Relaxed structures: C2/m NbSb2(001) on Ia-3 Lu2O3(110)

8 cells of NbSb2(001) on 2 of Lu2O3(110), with [100] along [001]; the film is strained by −0.2% and −1.0% in the plane and +0.5% along its normal. The learned potential PET-MAD placed the film on the substrate, for up to three pairs of terminations. DFT then relaxed up to 6 Å on each side of the interface, with the rest of the substrate held and the rest of the film rigid, and the same atoms of each slab alone.

The interface (80 Lu, 32 Nb, 120 O and 64 Sb atoms), relaxed in r2SCAN+rVV10:
296
Lattice="5.9118 8.3605 0 -11.8235 8.3605 0 0 0 44.8" pbc="T T F"
O 0.826 4.126 6.668
O -2.13 12.486 6.668
O -8.106 10.649 6.752
O 0.762 10.649 6.752
O -2.43 5.718 6.891
O -6.493 6.754 6.91
O 2.374 6.754 6.91
Lu -7.642 8.573 6.899
Lu 1.225 8.573 6.899
O -5.386 14.079 6.891
Lu 1.488 2.146 7.073
Lu -4.407 6.322 7.109
Lu 4.46 6.322 7.109
Lu -1.467 10.507 7.073
O -0.664 1.874 7.26
Lu -1.201 4.028 7.251
O -9.637 8.367 7.292
O -0.769 8.367 7.292
O -3.62 10.235 7.26
Lu -4.157 12.388 7.251
Lu -7.2 5.172 8.341
Lu 1.668 5.172 8.341
O -3.788 7.588 8.622
O 5.08 7.588 8.622
O -4.957 5.049 8.651
Lu -1.661 7.018 8.67
O -6.746 9.131 8.68
O 2.121 9.131 8.68
O -7.913 13.41 8.651
Lu -4.617 15.379 8.67
Lu -7.57 11.251 8.755
Lu 1.298 11.251 8.755
O -2.498 3.281 8.918
O -0.438 5.22 8.907
O -5.454 11.641 8.918
O -3.393 13.58 8.907
Lu -1.642 1.225 9.014
O 1.997 2.998 8.95
Lu -4.598 9.585 9.014
O -0.959 11.359 8.95
O -6.9 6.208 10.348
O 1.968 6.208 10.348
O -9.585 8.261 10.27
O -0.718 8.261 10.27
Lu -4.64 6.411 10.398
Lu 4.228 6.411 10.398
O -0.435 2.232 10.543
O -3.391 10.593 10.543
Lu -1.466 4.191 10.614
Lu -7.395 8.357 10.629
Lu 1.472 8.357 10.629
Lu -4.421 12.552 10.614
O -2.509 6.129 10.69
O -5.465 14.489 10.69
Lu -10.138 10.319 10.842
Lu -1.271 10.319 10.842
O -7.888 10.516 10.849
O 0.979 10.516 10.849
O -5.194 8.432 10.954
O 3.674 8.432 10.954
Lu -10.15 7.177 12.2
Lu -1.282 7.177 12.2
O -2.507 3.132 12.277
O -4.941 5.407 12.284
O -5.463 11.492 12.277
O -7.896 13.767 12.284
Lu -1.282 1.322 12.44
O -0.449 5.082 12.361
Lu -7.194 5.503 12.44
Lu 1.674 5.503 12.44
Lu -4.238 9.683 12.44
O -3.405 13.442 12.361
O 1.985 3.361 12.519
O -0.971 11.721 12.519
O -8.035 7.595 12.596
O 0.832 7.595 12.596
O -10.991 9.131 12.604
O -2.123 9.131 12.604
Lu -4.63 3.274 12.681
Lu -7.586 11.634 12.681
O -5.079 8.356 13.931
O 3.788 8.356 13.931
Lu -1.674 4.319 14.01
O -2.252 6.504 14.016
Lu -4.63 12.679 14.01
O -5.208 14.865 14.016
O -8.164 10.13 14.165
O 0.703 10.13 14.165
Lu 1.478 2.09 14.251
O -0.704 2.41 14.335
Lu -4.434 6.27 14.251
Lu 4.434 6.27 14.251
Lu -1.478 10.451 14.251
O -3.659 10.771 14.335
O -6.615 6.037 14.485
O 2.252 6.037 14.485
Lu -7.194 8.222 14.491
Lu 1.674 8.222 14.491
O -3.788 4.185 14.57
O -6.744 12.545 14.57
Lu -1.282 0.906 15.82
Lu -4.238 9.267 15.82
O 2.123 3.41 15.897
O -0.832 4.946 15.905
O -0.832 11.77 15.897
O -3.788 13.306 15.905
O -10.852 9.18 15.982
O -1.985 9.18 15.982
Lu -1.674 7.038 16.061
O -8.419 7.459 16.14
O 0.449 7.459 16.14
Lu -7.586 11.219 16.061
Lu 1.282 11.219 16.061
Lu -4.63 15.399 16.061
O -3.927 7.134 16.216
O 4.941 7.134 16.216
O -6.361 9.409 16.224
O 2.507 9.409 16.224
Lu -7.586 5.364 16.301
Lu 1.282 5.364 16.301
O -0.971 2.046 17.636
Lu 1.282 2.229 17.631
O -3.659 4.094 17.551
O -3.927 10.406 17.636
Lu -1.674 10.589 17.631
O -6.615 12.454 17.551
O -6.361 6.411 17.786
O 2.507 6.411 17.786
Lu -1.478 4.18 17.871
Lu -7.39 8.361 17.871
Lu 1.478 8.361 17.871
Lu -4.434 12.541 17.871
O -8.419 10.31 17.956
O 0.449 10.31 17.956
Lu -4.238 6.132 18.111
O -1.985 6.315 18.106
Lu -7.194 14.492 18.111
O -4.941 14.675 18.106
O 0.704 4.267 18.191
O -2.252 12.627 18.191
Lu -7.207 11.365 19.438
O -8.418 7.322 19.529
O 0.437 7.334 19.535
O -10.838 9.585 19.54
O -2.006 9.596 19.525
Lu 1.695 11.334 19.477
O -6.372 9.272 19.602
Lu -4.265 9.694 19.644
Lu -1.274 1.308 19.672
Lu -7.192 5.512 19.679
Lu 1.655 5.503 19.686
O 4.932 7.539 19.733
O 2.493 9.251 19.656
O -2.077 3.385 19.765
O -5.075 4.933 19.828
O -3.928 7.545 19.752
O -5.099 11.812 19.828
O -8.067 13.316 19.837
Lu -10.547 7.464 19.908
Lu -1.686 7.469 19.896
O 0.918 4.117 21.212
O 0.567 10.655 21.226
O -2.143 12.617 21.221
Lu -7.558 8.503 21.289
Lu 1.218 8.502 21.309
O -8.14 10.676 21.272
O -2.185 5.918 21.361
Lu -4.427 6.222 21.449
O -5.287 14.399 21.438
Lu 4.345 6.29 21.487
O -6.585 6.613 21.525
Lu -1.551 10.469 21.483
O 2.168 6.587 21.601
O -3.703 10.284 21.637
Lu -10.325 10.401 21.556
O -0.652 1.755 21.746
Lu -1.287 3.958 21.671
Lu -4.264 12.492 21.733
O -9.674 8.339 21.837
O -0.893 8.345 21.836
O -2.859 2.981 22.54
O -3.66 7.509 23.04
Lu 1.687 4.977 23.061
Lu -7.278 5.257 23.096
O -5.012 5.084 23.18
Lu -1.55 6.877 23.191
O 4.832 7.576 23.174
O -6.603 9.161 23.156
Lu 1.123 11.311 23.237
O -7.968 13.391 23.163
Lu -7.468 11.252 23.253
Lu -4.78 15.52 23.263
O 1.794 9.105 23.388
Lu -4.557 9.485 23.36
Lu 3.956 9.621 23.395
O -1.153 11.428 23.428
O -5.383 11.742 23.387
O -3.547 13.702 23.448
O -0.536 4.956 23.505
O -9.731 11.156 23.553
Nb -4.337 6.476 24.749
Nb 4.362 6.466 24.945
Nb -4.872 13.038 25.114
Nb 0.976 8.93 25.316
Nb -1.735 10.941 25.315
Nb -0.394 3.766 25.379
Nb -6.34 7.956 25.362
Nb -9.393 10.074 25.416
Sb -0.187 0.857 25.84
Sb 1.408 6.114 25.803
Sb -3.134 3.059 25.878
Sb -9.111 7.198 25.881
Sb -1.755 8.165 25.879
Sb -6.284 5.016 26.084
Sb -4.577 10.271 26.089
Sb -7.575 12.249 26.095
Sb 2.963 8.408 27.338
Sb -3.02 12.629 27.448
Sb -5.935 14.683 27.428
Sb -1.502 5.269 27.497
Sb 0.01 10.497 27.536
Sb 1.409 3.248 27.562
Sb -4.484 7.387 27.554
Sb -7.471 9.499 27.564
Nb -1.308 2.448 28.049
Nb -4.245 4.584 28.049
Nb 0.181 7.649 28.025
Nb 3.165 5.61 28.068
Nb -7.248 6.674 28.099
Nb -10.192 8.758 28.076
Nb -2.719 9.765 28.1
Nb -5.713 11.872 28.122
Sb -0.339 0.672 30.077
Sb -3.295 2.762 30.077
Sb -6.25 4.852 30.077
Sb 1.139 5.897 30.077
Sb -9.206 6.942 30.077
Sb -1.817 7.987 30.077
Sb -4.773 10.077 30.077
Sb -7.728 12.168 30.077
Sb -0.467 3.672 30.586
Sb -3.423 5.762 30.586
Sb 3.967 6.807 30.586
Sb -6.378 7.853 30.586
Sb 1.011 8.898 30.586
Sb -9.334 9.943 30.586
Sb -1.945 10.988 30.586
Sb -4.901 13.078 30.586
Nb 0.496 1.891 32.581
Nb -2.46 3.981 32.581
Nb -5.416 6.071 32.581
Nb 1.974 7.116 32.581
Nb -8.372 8.161 32.581
Nb -0.982 9.206 32.581
Nb -3.938 11.296 32.581
Nb -6.894 13.386 32.581
Sb 2.19 4.272 33.169
Sb -0.766 6.362 33.169
Sb -3.722 8.452 33.169
Sb 3.668 9.497 33.169
Sb -6.678 10.542 33.169
Sb 0.712 11.587 33.169
Sb -2.244 13.677 33.169
Sb -5.2 15.767 33.169
Sb -0.605 3.467 34.801
Sb -3.561 5.557 34.801
Sb 3.829 6.602 34.801
Sb -6.517 7.647 34.801
Sb 0.873 8.692 34.801
Sb -9.473 9.737 34.801
Sb -2.083 10.782 34.801
Sb -5.039 12.873 34.801
Nb -0.398 0.619 35.36
Nb -3.354 2.709 35.36
Nb -6.31 4.799 35.36
Nb 1.08 5.844 35.36
Nb -9.266 6.889 35.36
Nb -1.876 7.934 35.36
Nb -4.832 10.024 35.36
Nb -7.788 12.114 35.36
Sb 1.974 3.978 37.344
Sb -0.982 6.068 37.344
Sb -3.938 8.158 37.344
Sb 3.452 9.203 37.344
Sb -6.894 10.248 37.344
Sb 0.496 11.293 37.344
Sb -2.46 13.383 37.344
Sb -5.416 15.473 37.344
Sb 0.276 1.573 38.059
Sb -2.68 3.663 38.059
Sb -5.636 5.753 38.059
Sb 1.754 6.798 38.059
Sb -8.592 7.843 38.059
Sb -1.202 8.888 38.059
Sb -4.158 10.978 38.059
Sb -7.114 13.068 38.059

The strained slab of C2/m NbSb2(001) alone (32 Nb and 64 Sb atoms), relaxed in r2SCAN+rVV10:
96
Lattice="5.9118 8.3605 0 -11.8235 8.3605 0 0 0 25.6" pbc="T T F"
Sb -0.354 0.724 6.53
Sb -3.31 2.813 6.53
Sb -6.265 4.904 6.53
Sb 1.124 5.949 6.53
Sb -9.221 6.994 6.53
Sb -1.832 8.039 6.53
Sb -4.788 10.129 6.53
Sb -7.743 12.219 6.53
Nb -0.59 3.526 6.625
Nb -3.545 5.616 6.625
Nb 3.844 6.661 6.625
Nb -6.502 7.706 6.625
Nb 0.888 8.751 6.625
Nb -9.457 9.796 6.625
Nb -2.068 10.841 6.625
Nb -5.024 12.931 6.625
Sb 1.397 3.201 8.555
Sb -1.559 5.291 8.555
Sb -4.515 7.381 8.555
Sb 2.875 8.426 8.555
Sb -7.471 9.471 8.555
Sb -0.081 10.516 8.555
Sb -3.037 12.607 8.555
Sb -5.993 14.697 8.555
Nb -1.359 2.436 8.969
Nb -4.315 4.526 8.969
Nb 3.075 5.571 8.969
Nb -7.271 6.616 8.969
Nb 0.119 7.661 8.97
Nb -10.227 8.707 8.969
Nb -2.837 9.752 8.969
Nb -5.793 11.842 8.97
Sb -0.393 0.651 11.04
Sb -3.349 2.741 11.04
Sb -6.304 4.831 11.04
Sb 1.085 5.876 11.04
Sb -9.26 6.921 11.04
Sb -1.871 7.966 11.04
Sb -4.827 10.056 11.04
Sb -7.782 12.147 11.04
Sb -0.521 3.651 11.548
Sb -3.477 5.741 11.548
Sb 3.913 6.787 11.548
Sb -6.433 7.832 11.548
Sb 0.957 8.877 11.548
Sb -9.388 9.922 11.548
Sb -1.999 10.967 11.548
Sb -4.955 13.057 11.548
Nb 0.442 1.87 13.544
Nb -2.514 3.96 13.544
Nb -5.47 6.05 13.544
Nb 1.92 7.095 13.544
Nb -8.426 8.14 13.544
Nb -1.036 9.185 13.544
Nb -3.992 11.275 13.544
Nb -6.948 13.365 13.544
Sb 2.136 4.251 14.131
Sb -0.82 6.341 14.131
Sb -3.776 8.431 14.131
Sb 3.614 9.476 14.131
Sb -6.732 10.521 14.131
Sb 0.658 11.566 14.131
Sb -2.298 13.656 14.131
Sb -5.254 15.746 14.131
Sb -0.659 3.446 15.763
Sb -3.615 5.536 15.763
Sb 3.775 6.581 15.763
Sb -6.571 7.626 15.763
Sb 0.819 8.671 15.763
Sb -9.527 9.716 15.763
Sb -2.137 10.761 15.763
Sb -5.093 12.852 15.763
Nb -0.452 0.598 16.322
Nb -3.408 2.688 16.322
Nb -6.364 4.778 16.322
Nb 1.026 5.823 16.322
Nb -9.32 6.868 16.322
Nb -1.93 7.913 16.322
Nb -4.886 10.003 16.322
Nb -7.842 12.093 16.322
Sb 1.92 3.957 18.306
Sb -1.036 6.047 18.306
Sb -3.992 8.137 18.306
Sb 3.398 9.182 18.306
Sb -6.948 10.227 18.306
Sb 0.442 11.272 18.306
Sb -2.514 13.362 18.306
Sb -5.47 15.453 18.306
Sb 0.222 1.552 19.021
Sb -2.734 3.642 19.021
Sb -5.69 5.732 19.021
Sb 1.7 6.777 19.021
Sb -8.646 7.822 19.021
Sb -1.256 8.867 19.021
Sb -4.212 10.957 19.021
Sb -7.168 13.047 19.021

The interface (80 Lu, 32 Nb, 120 O and 64 Sb atoms), relaxed in r2SCAN+rVV10:
296
Lattice="5.9118 8.3605 0 -11.8235 8.3605 0 0 0 44.8" pbc="T T F"
O -3.636 7.742 6.749
O 5.231 7.742 6.749
O -6.857 9.109 6.747
O 2.011 9.109 6.747
Lu 1.667 4.94 6.82
O -5.064 4.956 6.825
O -8.02 13.316 6.825
Lu -1.288 13.3 6.82
O -0.438 5.33 6.915
O -3.394 13.69 6.915
Lu -1.708 7.018 7.033
Lu -7.609 11.172 7.013
Lu 1.258 11.172 7.013
Lu -4.664 15.379 7.033
O 1.951 2.932 7.089
O -2.59 3.157 7.14
O -1.005 11.293 7.089
O -5.546 11.518 7.14
Lu -4.771 9.493 7.193
Lu 4.097 9.493 7.193
Lu -4.627 6.384 8.326
Lu 4.241 6.384 8.326
O -9.61 8.266 8.357
O -0.742 8.266 8.357
O -6.918 6.172 8.487
O 1.949 6.173 8.487
O -0.464 2.188 8.643
Lu -1.437 4.136 8.578
O -3.42 10.548 8.643
Lu -4.393 12.496 8.578
Lu -7.423 8.334 8.661
Lu 1.444 8.334 8.661
O -2.495 6.112 8.756
O -5.451 14.472 8.756
O -5.255 8.445 9.018
O 3.612 8.445 9.018
Lu -10.188 10.306 8.959
Lu -1.321 10.306 8.959
O -7.92 10.463 9.002
O 0.948 10.463 9.002
O -4.913 5.439 10.341
Lu -1.287 7.152 10.32
O -7.869 13.799 10.341
Lu -4.243 15.513 10.32
O -2.499 3.146 10.368
O -5.455 11.506 10.368
Lu -1.303 1.327 10.531
O -0.446 5.077 10.461
Lu -4.259 9.687 10.531
O -3.402 13.438 10.461
O 1.973 3.367 10.621
Lu -7.19 5.506 10.553
Lu 1.678 5.506 10.553
O -0.983 11.727 10.621
O -8.06 7.6 10.704
O 0.807 7.6 10.704
O -11.003 9.106 10.718
O -2.136 9.106 10.718
Lu -4.619 3.291 10.769
Lu -7.575 11.652 10.769
O -5.079 8.356 12.042
O 3.788 8.356 12.042
Lu -1.674 4.319 12.122
O -2.252 6.504 12.127
Lu -4.63 12.679 12.122
O -5.208 14.865 12.127
O -8.164 10.13 12.277
O 0.703 10.13 12.277
Lu 1.478 2.09 12.362
O -0.704 2.41 12.447
Lu -4.434 6.27 12.362
Lu 4.434 6.27 12.362
Lu -1.478 10.451 12.362
O -3.659 10.771 12.447
O -6.615 6.037 12.597
O 2.252 6.037 12.597
Lu -7.194 8.222 12.602
Lu 1.674 8.222 12.602
O -3.788 4.185 12.682
O -6.744 12.545 12.682
Lu -1.282 0.906 13.932
Lu -4.238 9.267 13.932
O 2.123 3.41 14.008
O -0.832 4.946 14.016
O -0.832 11.77 14.008
O -3.788 13.306 14.016
O -10.852 9.18 14.093
O -1.985 9.18 14.093
Lu -1.674 7.038 14.172
Lu -7.586 11.219 14.172
Lu 1.282 11.219 14.172
Lu -4.63 15.399 14.172
O -3.927 7.134 14.328
O 4.941 7.134 14.328
O -8.419 7.459 14.251
O 0.449 7.459 14.251
O -6.361 9.409 14.336
O 2.507 9.409 14.336
Lu -7.586 5.364 14.412
Lu 1.282 5.364 14.412
O -0.971 2.046 15.747
Lu 1.282 2.229 15.742
O -3.659 4.094 15.662
O -3.927 10.406 15.747
Lu -1.674 10.589 15.742
O -6.615 12.454 15.662
O -6.361 6.411 15.897
O 2.507 6.411 15.897
Lu -1.478 4.18 15.982
Lu -7.39 8.361 15.982
Lu 1.478 8.361 15.982
Lu -4.434 12.541 15.982
O -8.419 10.31 16.067
O 0.449 10.31 16.067
Lu -4.238 6.132 16.222
O -1.985 6.315 16.217
Lu -7.194 14.492 16.222
O -4.941 14.675 16.217
O 0.704 4.267 16.302
O -2.252 12.627 16.302
Lu -4.238 2.997 17.552
O -8.419 7.312 17.628
O 0.449 7.312 17.628
O -10.852 9.587 17.636
O -1.985 9.587 17.636
Lu -7.194 11.357 17.552
O -6.361 9.262 17.713
O 2.507 9.262 17.713
Lu -1.282 1.322 17.792
Lu -7.194 5.503 17.792
Lu 1.674 5.503 17.792
Lu -4.238 9.683 17.792
O -2.123 3.414 17.948
O -3.927 7.541 17.871
O 4.941 7.541 17.871
O -5.079 11.775 17.948
O -5.079 4.951 17.956
Lu -10.542 7.454 18.032
Lu -1.674 7.454 18.032
O -8.035 13.311 17.956
O 0.852 4.169 19.303
O -2.119 12.525 19.25
Lu -7.583 8.5 19.36
Lu 1.279 8.509 19.37
O -8.147 10.68 19.353
O 0.726 10.691 19.384
O -2.242 5.954 19.527
O -5.218 14.317 19.52
Lu 1.476 2.093 19.612
Lu -4.424 6.258 19.593
Lu 4.417 6.283 19.602
O -6.595 6.597 19.646
Lu -1.457 10.454 19.563
O 2.249 6.598 19.707
O -0.725 1.853 19.804
Lu -1.268 4.03 19.846
O -3.648 10.201 19.834
Lu -4.213 12.397 19.801
O -9.697 8.367 19.928
O -0.835 8.371 19.967
Lu -7.154 5.097 21.144
Lu 1.717 5.074 21.232
O -4.923 4.987 21.306
O -3.801 7.534 21.303
O 5.04 7.606 21.29
O -6.792 9.136 21.287
O 2.044 9.146 21.305
O -7.853 13.406 21.343
Lu -1.672 7.002 21.446
Lu -7.523 11.266 21.377
Lu -4.643 15.399 21.378
O -2.502 3.312 21.541
O -0.422 5.24 21.549
Lu 1.289 11.241 21.487
O -9.686 11.309 21.529
O -0.97 11.291 21.513
O -5.384 11.629 21.481
O -3.378 13.593 21.511
Lu -4.653 9.505 21.643
Lu -1.672 1.225 21.671
O -0.235 2.325 22.678
O -6.814 6.396 22.721
O 2.073 6.264 22.995
Lu -4.647 6.363 22.978
Lu 4.21 6.52 22.986
O -9.729 8.284 22.99
O -0.755 8.155 23.085
Lu -4.275 12.523 23.091
O -5.472 14.374 23.143
Lu -1.262 4.112 23.18
Lu -7.439 8.283 23.213
Lu 1.422 8.29 23.169
O -3.459 10.434 23.162
O -2.425 6.093 23.323
Lu -1.366 10.215 23.257
Lu -10.133 10.411 23.38
O -7.779 10.541 23.427
O -5.226 8.451 23.501
O 3.551 8.669 23.601
O 0.837 10.615 23.586
Nb -4.696 15.479 24.674
Nb -1.37 6.861 24.973
Nb 1.599 4.942 25.245
Nb -4.268 9.015 25.187
Nb -7.276 11.066 25.285
Nb 0.319 11.897 25.343
Nb 3.178 9.883 25.363
Nb -2.639 14.111 25.466
Sb -2.941 4.391 25.84
Sb -0.058 2.419 25.892
Sb -5.829 6.459 25.887
Sb -7.389 13.864 25.854
Sb 1.379 7.64 26.027
Sb -4.494 11.78 25.974
Sb -8.75 8.693 26.072
Sb -1.527 9.662 26.063
Sb -0.238 5.262 27.405
Sb -3.132 7.303 27.371
Sb -9.121 11.572 27.412
Sb 4.26 8.407 27.492
Sb -6.059 9.423 27.464
Sb -4.626 14.67 27.542
Sb 1.324 10.426 27.556
Sb -1.588 12.477 27.571
Nb 2.556 6.008 28.038
Nb -10.765 9.117 28.038
Nb -1.868 2.851 28.078
Nb -4.802 4.893 28.064
Nb -7.768 6.987 28.086
Nb -0.433 8.057 28.105
Nb -3.36 10.154 28.106
Nb -6.361 12.28 28.064
Sb 0.123 2.547 30.077
Sb -2.833 4.638 30.077
Sb -5.789 6.728 30.077
Sb 1.601 7.773 30.077
Sb -8.745 8.818 30.077
Sb -1.355 9.863 30.077
Sb -4.311 11.953 30.077
Sb -7.267 14.043 30.077
Sb 1.729 4.772 30.585
Sb -1.227 6.862 30.585
Sb -4.183 8.953 30.585
Sb 3.207 9.998 30.585
Sb -7.139 11.043 30.585
Sb 0.251 12.088 30.585
Sb -2.705 14.178 30.585
Sb -5.661 16.268 30.585
Nb -0.712 1.329 32.581
Nb -3.668 3.419 32.581
Nb -6.623 5.509 32.581
Nb 0.766 6.554 32.581
Nb -9.579 7.599 32.581
Nb -2.19 8.644 32.581
Nb -5.146 10.734 32.581
Nb -8.101 12.824 32.581
Sb -0.928 4.173 33.168
Sb -3.884 6.263 33.168
Sb 3.506 7.308 33.168
Sb -6.839 8.353 33.168
Sb 0.55 9.398 33.168
Sb -9.795 10.443 33.168
Sb -2.406 11.488 33.168
Sb -5.362 13.578 33.168
Sb -2.567 1.842 34.8
Sb -5.523 3.932 34.8
Sb 1.867 4.978 34.8
Sb -8.478 6.022 34.8
Sb -1.089 7.068 34.8
Sb -11.434 8.113 34.8
Sb -4.045 9.158 34.8
Sb -7.001 11.248 34.8
Nb 0.182 2.601 35.359
Nb -2.774 4.691 35.359
Nb -5.729 6.781 35.359
Nb 1.66 7.826 35.359
Nb -8.685 8.871 35.359
Nb -1.296 9.916 35.359
Nb -4.252 12.006 35.359
Nb -7.207 14.096 35.359
Sb -0.712 4.467 37.343
Sb -3.668 6.557 37.343
Sb 3.722 7.602 37.343
Sb -6.624 8.647 37.343
Sb 0.766 9.692 37.343
Sb -9.58 10.737 37.343
Sb -2.19 11.782 37.343
Sb -5.146 13.872 37.343
Sb -0.492 1.647 38.058
Sb -3.448 3.737 38.058
Sb -6.404 5.827 38.058
Sb 0.986 6.872 38.058
Sb -9.36 7.917 38.058
Sb -1.97 8.962 38.058
Sb -4.926 11.052 38.058
Sb -7.882 13.142 38.058
